Relaxed structures from a DFT study of the Si vacancy at the Si core of the Lomer edge dislocation in SiC (F-43m)

They can include metastable forms and reference structures, such as a clean host or a free molecule. Learned potentials proposed many of the starting structures, and made any amorphous part.

The defect in the dipole's cell (C280Si279, charge +1, net moment 1.2 μB), relaxed in r2SCAN:
559
Lattice="15.3561 -15.482 -1.5404 15.3562 15.482 1.5401 0 0 12.3218" pbc="T T T"
Si 15.3 -13.827 0
C 13.906 -12.654 0.001
C 16.955 -12.732 0.001
Si 18.831 -9.455 -0.002
Si 15.746 -9.401 -0.001
Si 12.736 -9.318 0.001
Si 9.728 -9.204 0
C 20.437 -8.37 -0.004
C 14.275 -8.264 0
C 17.315 -8.314 -0.003
C 8.188 -8.189 0
C 11.269 -8.203 0
Si 6.645 -5.153 0
Si 9.723 -5.152 -0.001
Si 12.732 -5.066 -0.001
Si 15.734 -4.992 -0.001
Si 18.824 -4.957 -0.001
Si 21.967 -4.889 -0.001
Si 25.118 -4.886 0.001
C 8.184 -4.165 -0.002
C 5.171 -4.054 0.001
C 11.194 -4.047 -0.002
C 14.167 -3.904 -0.001
C 17.219 -3.864 -0.001
C 20.341 -3.797 -0.001
C 26.74 -3.796 0.001
C 23.541 -3.699 0
Si 7.016 -1.005 -0.035
Si 9.334 -1.003 -0.01
Si 4.105 -0.711 0.019
Si 12.21 -0.671 0
Si 1.09 -0.597 0.003
Si 15.26 -0.584 0
Si 18.361 -0.519 0
Si 28.714 -0.522 0.001
Si 21.551 -0.369 0
Si 25.53 -0.369 0.001
C 5.738 0.25 0.183
C 15.056 -14.91 1.542
Si 14.069 -11.566 1.541
Si 17.116 -11.637 1.54
C 18.754 -10.565 1.541
C 15.659 -10.492 1.54
C 12.673 -10.373 1.541
Si 8.186 -7.176 1.54
Si 11.27 -7.181 1.54
Si 14.286 -7.195 1.54
Si 17.326 -7.199 1.539
Si 20.438 -7.216 1.538
Si 23.544 -7.216 1.54
C 6.64 -6.168 1.54
C 9.733 -6.167 1.539
C 12.776 -6.113 1.539
C 15.789 -6.085 1.539
C 18.869 -6.084 1.539
C 21.988 -6.045 1.54
Si 8.183 -3.155 1.531
Si 5.239 -3.01 1.538
Si 11.119 -3.002 1.536
Si 14.043 -2.821 1.54
Si 17.101 -2.763 1.54
Si 20.258 -2.673 1.54
Si 26.822 -2.672 1.542
Si 23.541 -2.544 1.541
C 6.761 -2.03 1.533
C 9.597 -2.025 1.529
C 12.45 -1.753 1.54
C 15.471 -1.671 1.54
C 18.563 -1.615 1.54
C 28.513 -1.617 1.542
C 21.772 -1.484 1.54
C 25.308 -1.484 1.541
Si 6.196 1.435 1.539
Si 10.156 1.44 1.537
Si 3.025 1.583 1.538
Si 13.339 1.599 1.539
Si 16.425 1.661 1.54
Si 19.443 1.756 1.54
Si 27.641 1.755 1.541
Si 22.255 2.082 1.54
Si 24.831 2.083 1.541
C 8.204 2.402 1.529
C 11.612 2.659 1.54
C 14.775 2.758 1.54
C 17.823 2.83 1.54
C 20.705 3.048 1.54
C 26.381 3.048 1.541
C 23.543 3.322 1.54
Si 6.63 5.925 1.535
Si 12.915 6.045 1.544
Si 15.989 6.088 1.542
Si 18.996 6.166 1.541
Si 22.003 6.278 1.54
C 8.192 7.101 1.54
C 11.312 7.137 1.547
C 14.425 7.18 1.543
C 17.459 7.22 1.542
C 20.463 7.28 1.541
Si 18.989 10.412 1.542
Si 12.905 10.53 1.542
Si 15.99 10.488 1.542
C 14.505 11.616 1.543
C 17.552 11.568 1.543
C 3.89 -1.785 1.558
C 4.76 2.653 1.552
Si 9.774 5.959 1.55
Si 15.306 -13.825 3.082
C 13.909 -12.654 3.081
C 16.96 -12.73 3.081
Si 15.744 -9.399 3.081
Si 18.824 -9.447 3.081
Si 12.735 -9.317 3.081
Si 9.727 -9.204 3.081
C 20.432 -8.363 3.081
C 14.273 -8.263 3.08
C 17.311 -8.308 3.08
C 8.187 -8.188 3.081
C 11.268 -8.201 3.081
Si 6.648 -5.152 3.079
Si 9.723 -5.149 3.078
Si 12.732 -5.065 3.079
Si 15.734 -4.992 3.08
Si 18.824 -4.957 3.08
Si 21.966 -4.889 3.081
Si 25.117 -4.886 3.081
C 8.184 -4.16 3.076
C 5.175 -4.053 3.081
C 11.195 -4.046 3.077
C 14.167 -3.905 3.08
C 17.218 -3.865 3.08
C 20.34 -3.797 3.08
C 26.741 -3.795 3.082
C 23.541 -3.699 3.081
Si 7.032 -1.028 3.079
Si 9.335 -1.026 3.079
Si 4.162 -0.686 3.082
Si 12.2 -0.672 3.08
Si 1.112 -0.591 3.081
Si 15.254 -0.583 3.08
Si 18.358 -0.519 3.08
Si 28.723 -0.521 3.081
Si 21.551 -0.369 3.08
Si 25.532 -0.369 3.081
C 5.884 0.379 3.094
C 10.484 0.383 3.08
C 2.786 0.508 3.082
C 13.584 0.517 3.08
C 16.67 0.575 3.08
C 19.764 0.671 3.08
C 27.319 0.671 3.081
C 22.726 1.066 3.08
C 24.359 1.067 3.081
Si 8.191 3.572 3.078
Si 4.9 3.76 3.085
Si 11.476 3.764 3.081
Si 14.613 3.851 3.081
Si 17.661 3.918 3.08
Si 20.611 4.1 3.08
Si 26.476 4.1 3.081
Si 23.543 4.287 3.081
C 6.597 4.772 3.08
C 9.785 4.781 3.08
C 12.978 4.922 3.081
C 16.073 4.993 3.081
C 19.058 5.11 3.081
C 22.015 5.272 3.081
C 25.072 5.272 3.081
Si 11.3 8.28 3.084
Si 14.406 8.289 3.083
Si 17.443 8.288 3.082
Si 20.458 8.301 3.081
C 9.741 9.44 3.081
C 12.863 9.407 3.084
C 15.94 9.397 3.083
C 18.952 9.367 3.082
Si 17.665 12.643 3.09
Si 14.62 12.717 3.083
C 16.244 13.801 3.084
C 15.056 -14.91 4.621
Si 14.069 -11.566 4.622
Si 17.116 -11.637 4.622
C 18.754 -10.565 4.62
C 15.659 -10.492 4.621
C 12.673 -10.373 4.621
Si 8.187 -7.175 4.621
Si 11.27 -7.179 4.621
Si 14.285 -7.194 4.621
Si 17.326 -7.199 4.622
Si 20.438 -7.216 4.622
Si 23.544 -7.216 4.621
C 6.642 -6.166 4.621
C 9.731 -6.163 4.62
C 12.776 -6.111 4.62
C 15.789 -6.085 4.621
C 18.869 -6.084 4.622
C 21.988 -6.045 4.621
Si 8.185 -3.161 4.621
Si 5.246 -3.012 4.621
Si 11.122 -3.007 4.62
Si 14.042 -2.821 4.62
Si 17.1 -2.763 4.62
Si 20.258 -2.673 4.62
Si 26.825 -2.672 4.621
Si 23.541 -2.544 4.621
C 6.765 -2.039 4.621
C 9.603 -2.037 4.62
C 3.918 -1.763 4.622
C 12.449 -1.753 4.62
C 15.469 -1.67 4.62
C 18.562 -1.614 4.62
C 28.519 -1.616 4.622
C 21.772 -1.484 4.62
C 25.31 -1.483 4.621
Si 6.227 1.44 4.621
Si 10.145 1.44 4.621
Si 3.04 1.593 4.622
Si 13.332 1.6 4.62
Si 16.421 1.661 4.62
Si 19.441 1.756 4.62
Si 27.644 1.755 4.622
Si 22.255 2.082 4.62
Si 24.832 2.083 4.622
C 8.193 2.407 4.621
C 4.771 2.655 4.621
C 11.603 2.657 4.621
C 14.77 2.757 4.621
C 17.82 2.83 4.621
C 20.704 3.048 4.621
C 26.383 3.048 4.621
C 23.543 3.322 4.621
Si 6.624 5.937 4.621
Si 9.756 5.941 4.621
Si 12.906 6.04 4.621
Si 15.986 6.086 4.621
Si 18.995 6.165 4.621
Si 22.003 6.278 4.621
C 8.188 7.103 4.621
C 11.301 7.126 4.621
C 14.419 7.176 4.621
C 17.457 7.219 4.622
C 20.463 7.279 4.621
Si 18.992 10.413 4.622
Si 12.906 10.532 4.622
Si 15.99 10.487 4.624
C 14.508 11.618 4.623
C 17.553 11.566 4.627
C 5.885 0.379 6.149
Si 15.3 -13.827 6.163
C 13.906 -12.654 6.161
C 16.955 -12.732 6.161
Si 18.831 -9.455 6.163
Si 15.745 -9.401 6.162
Si 12.735 -9.317 6.161
Si 9.728 -9.204 6.161
C 20.437 -8.37 6.165
C 14.275 -8.264 6.161
C 17.315 -8.314 6.164
C 8.188 -8.188 6.161
C 11.268 -8.201 6.16
Si 6.648 -5.152 6.162
Si 9.723 -5.149 6.163
Si 12.733 -5.065 6.162
Si 15.734 -4.992 6.161
Si 18.824 -4.957 6.161
Si 21.967 -4.888 6.161
Si 25.118 -4.886 6.161
C 8.184 -4.16 6.165
C 5.175 -4.053 6.162
C 11.195 -4.046 6.163
C 14.167 -3.904 6.161
C 17.218 -3.864 6.161
C 20.341 -3.797 6.161
C 26.742 -3.796 6.161
C 23.541 -3.699 6.161
Si 7.031 -1.028 6.163
Si 9.334 -1.026 6.162
Si 4.162 -0.686 6.161
Si 12.2 -0.672 6.16
Si 1.112 -0.591 6.163
Si 15.254 -0.583 6.16
Si 18.358 -0.519 6.16
Si 28.723 -0.521 6.162
Si 21.551 -0.369 6.16
Si 25.532 -0.369 6.162
C 10.484 0.383 6.161
C 2.786 0.508 6.161
C 13.583 0.517 6.16
C 16.67 0.576 6.16
C 19.764 0.671 6.16
C 27.319 0.671 6.162
C 22.726 1.067 6.16
C 24.359 1.067 6.161
Si 8.191 3.572 6.164
Si 4.9 3.76 6.158
Si 11.476 3.763 6.161
Si 14.613 3.851 6.161
Si 17.661 3.918 6.161
Si 20.611 4.1 6.16
Si 26.476 4.1 6.162
Si 23.543 4.287 6.161
C 6.597 4.772 6.162
C 9.785 4.781 6.162
C 12.978 4.922 6.161
C 16.073 4.993 6.161
C 19.058 5.109 6.161
C 22.015 5.272 6.161
C 25.072 5.272 6.161
Si 11.3 8.279 6.158
Si 14.405 8.288 6.16
Si 17.444 8.288 6.161
Si 20.46 8.301 6.161
C 9.741 9.44 6.161
C 12.863 9.406 6.16
C 15.939 9.394 6.161
C 18.954 9.367 6.162
Si 14.626 12.718 6.162
Si 17.679 12.653 6.162
C 16.257 13.807 6.162
C 15.036 -14.915 7.701
Si 14.067 -11.567 7.702
Si 17.114 -11.646 7.706
C 18.763 -10.582 7.707
C 15.66 -10.494 7.701
C 12.673 -10.372 7.701
Si 8.187 -7.176 7.701
Si 11.271 -7.181 7.701
Si 14.287 -7.195 7.702
Si 17.328 -7.2 7.702
Si 20.44 -7.217 7.703
Si 23.547 -7.216 7.702
C 6.641 -6.168 7.702
C 9.733 -6.167 7.702
C 12.777 -6.113 7.702
C 15.79 -6.085 7.701
C 18.871 -6.085 7.702
C 21.99 -6.046 7.702
Si 8.183 -3.155 7.71
Si 5.239 -3.01 7.705
Si 11.119 -3.002 7.705
Si 14.043 -2.82 7.7
Si 17.101 -2.763 7.7
Si 20.259 -2.673 7.701
Si 26.823 -2.672 7.701
Si 23.542 -2.544 7.701
C 6.76 -2.031 7.708
C 9.597 -2.025 7.712
C 3.889 -1.786 7.685
C 12.45 -1.753 7.701
C 15.471 -1.671 7.7
C 18.563 -1.615 7.7
C 28.514 -1.617 7.701
C 21.772 -1.484 7.701
C 25.308 -1.484 7.701
Si 6.196 1.435 7.703
Si 10.156 1.44 7.704
Si 3.024 1.582 7.706
Si 13.339 1.599 7.701
Si 16.425 1.661 7.701
Si 19.442 1.756 7.7
Si 27.641 1.755 7.702
Si 22.255 2.082 7.7
Si 24.831 2.083 7.702
C 8.204 2.402 7.713
C 4.76 2.653 7.691
C 11.612 2.659 7.702
C 14.775 2.758 7.701
C 17.823 2.83 7.701
C 20.705 3.048 7.701
C 26.381 3.048 7.701
C 23.543 3.322 7.701
Si 6.63 5.925 7.707
Si 9.774 5.959 7.692
Si 12.914 6.045 7.698
Si 15.99 6.088 7.7
Si 18.997 6.166 7.7
Si 22.004 6.279 7.701
C 8.192 7.101 7.702
C 11.312 7.136 7.696
C 14.424 7.179 7.7
C 17.46 7.22 7.701
C 20.464 7.28 7.701
Si 18.992 10.412 7.702
Si 12.906 10.53 7.7
Si 15.99 10.486 7.699
C 14.508 11.617 7.7
C 17.553 11.565 7.697
C 5.738 0.251 9.061
Si 15.284 -13.831 9.242
C 13.897 -12.654 9.242
C 16.927 -12.742 9.242
Si 18.833 -9.459 9.241
Si 15.747 -9.401 9.242
Si 12.736 -9.318 9.242
Si 9.728 -9.204 9.242
C 20.44 -8.372 9.241
C 14.276 -8.265 9.241
C 17.317 -8.315 9.241
C 8.188 -8.189 9.241
C 11.269 -8.203 9.241
Si 6.645 -5.153 9.242
Si 9.723 -5.152 9.242
Si 12.733 -5.066 9.242
Si 15.734 -4.992 9.241
Si 18.824 -4.957 9.241
Si 21.967 -4.889 9.241
Si 25.118 -4.886 9.242
C 8.184 -4.165 9.244
C 5.171 -4.054 9.243
C 11.194 -4.047 9.243
C 14.167 -3.904 9.241
C 17.219 -3.864 9.241
C 20.341 -3.797 9.241
C 26.741 -3.796 9.242
C 23.541 -3.699 9.241
Si 4.105 -0.71 9.224
Si 12.21 -0.671 9.24
Si 1.09 -0.597 9.24
Si 15.26 -0.584 9.24
Si 18.361 -0.519 9.24
Si 28.714 -0.523 9.242
Si 21.551 -0.369 9.241
Si 25.53 -0.369 9.242
C 10.51 0.388 9.245
C 2.737 0.489 9.238
C 13.597 0.515 9.241
C 16.677 0.575 9.241
C 19.767 0.671 9.241
C 27.311 0.67 9.242
C 22.725 1.067 9.241
C 24.357 1.067 9.242
Si 8.268 3.597 9.225
Si 4.918 3.713 9.24
Si 11.509 3.771 9.239
Si 14.628 3.853 9.241
Si 17.667 3.919 9.241
Si 20.613 4.1 9.241
Si 26.476 4.1 9.242
Si 23.544 4.287 9.241
C 9.829 4.815 9.226
C 12.999 4.931 9.239
C 16.082 4.996 9.241
C 19.062 5.111 9.241
C 22.016 5.273 9.241
C 25.073 5.273 9.241
Si 11.302 8.28 9.24
Si 14.408 8.289 9.241
Si 17.444 8.288 9.241
Si 20.459 8.301 9.241
C 9.743 9.44 9.241
C 12.865 9.406 9.241
C 15.941 9.397 9.241
C 18.953 9.367 9.242
Si 17.665 12.643 9.234
Si 14.62 12.716 9.241
C 16.244 13.801 9.239
Si 7.016 -1.005 9.276
Si 9.334 -1.003 9.251
C 6.62 4.744 9.255
C 15.036 -14.915 10.784
Si 14.067 -11.567 10.782
Si 17.114 -11.646 10.778
C 18.763 -10.582 10.776
C 15.66 -10.494 10.781
C 12.673 -10.373 10.782
Si 8.186 -7.176 10.782
Si 11.271 -7.182 10.782
Si 14.287 -7.196 10.781
Si 17.328 -7.2 10.78
Si 20.44 -7.217 10.78
Si 23.547 -7.216 10.781
C 6.64 -6.169 10.782
C 9.733 -6.168 10.782
C 12.777 -6.113 10.781
C 15.79 -6.085 10.781
C 18.871 -6.084 10.78
C 21.99 -6.046 10.781
Si 8.18 -3.16 10.782
Si 5.232 -3.012 10.782
Si 11.119 -3.002 10.781
Si 14.043 -2.82 10.781
Si 17.101 -2.763 10.781
Si 20.259 -2.673 10.781
Si 26.821 -2.673 10.782
Si 23.541 -2.544 10.782
C 6.754 -2.043 10.782
C 9.595 -2.028 10.781
C 3.893 -1.774 10.783
C 12.45 -1.753 10.781
C 15.471 -1.671 10.781
C 18.564 -1.615 10.781
C 28.511 -1.618 10.783
C 21.772 -1.484 10.781
C 25.307 -1.484 10.782
Si 10.265 1.477 10.781
Si 2.989 1.552 10.782
Si 13.374 1.605 10.781
Si 16.437 1.662 10.781
Si 19.447 1.756 10.781
Si 27.636 1.754 10.782
Si 22.256 2.082 10.781
Si 24.83 2.083 10.782
C 8.685 2.612 10.782
C 4.569 2.665 10.782
C 11.704 2.67 10.782
C 14.804 2.76 10.782
C 17.833 2.83 10.782
C 20.708 3.049 10.781
C 26.378 3.049 10.782
C 23.543 3.322 10.781
Si 6.635 5.924 10.782
Si 9.777 5.957 10.782
Si 12.919 6.045 10.782
Si 15.992 6.088 10.782
Si 18.998 6.166 10.781
Si 22.004 6.278 10.781
C 8.196 7.1 10.782
C 11.315 7.135 10.782
C 14.427 7.18 10.782
C 17.46 7.22 10.782
C 20.464 7.28 10.782
Si 18.99 10.412 10.782
Si 12.905 10.53 10.782
Si 15.99 10.488 10.782
C 14.505 11.616 10.782
C 17.552 11.568 10.781
C 10.511 0.387 12.318
C 2.737 0.489 12.328
C 13.598 0.515 12.321
C 16.677 0.575 12.322
C 19.767 0.671 12.322
C 27.311 0.67 12.323
C 22.725 1.067 12.321
C 24.357 1.067 12.322
Si 8.268 3.597 12.339
Si 4.918 3.713 12.324
Si 11.509 3.771 12.325
Si 14.628 3.853 12.322
Si 17.667 3.919 12.322
Si 20.613 4.1 12.321
Si 26.476 4.1 12.322
Si 23.544 4.287 12.322
C 6.62 4.744 12.309
C 9.829 4.815 12.337
C 12.999 4.931 12.325
C 16.082 4.996 12.323
C 19.062 5.111 12.322
C 22.016 5.273 12.322
C 25.073 5.272 12.322
Si 11.302 8.28 12.324
Si 14.407 8.289 12.323
Si 17.444 8.288 12.323
Si 20.458 8.301 12.322
C 9.743 9.44 12.322
C 12.864 9.406 12.323
C 15.941 9.398 12.323
C 18.952 9.367 12.323
Si 17.666 12.648 12.323
Si 14.618 12.715 12.323
C 16.239 13.8 12.323
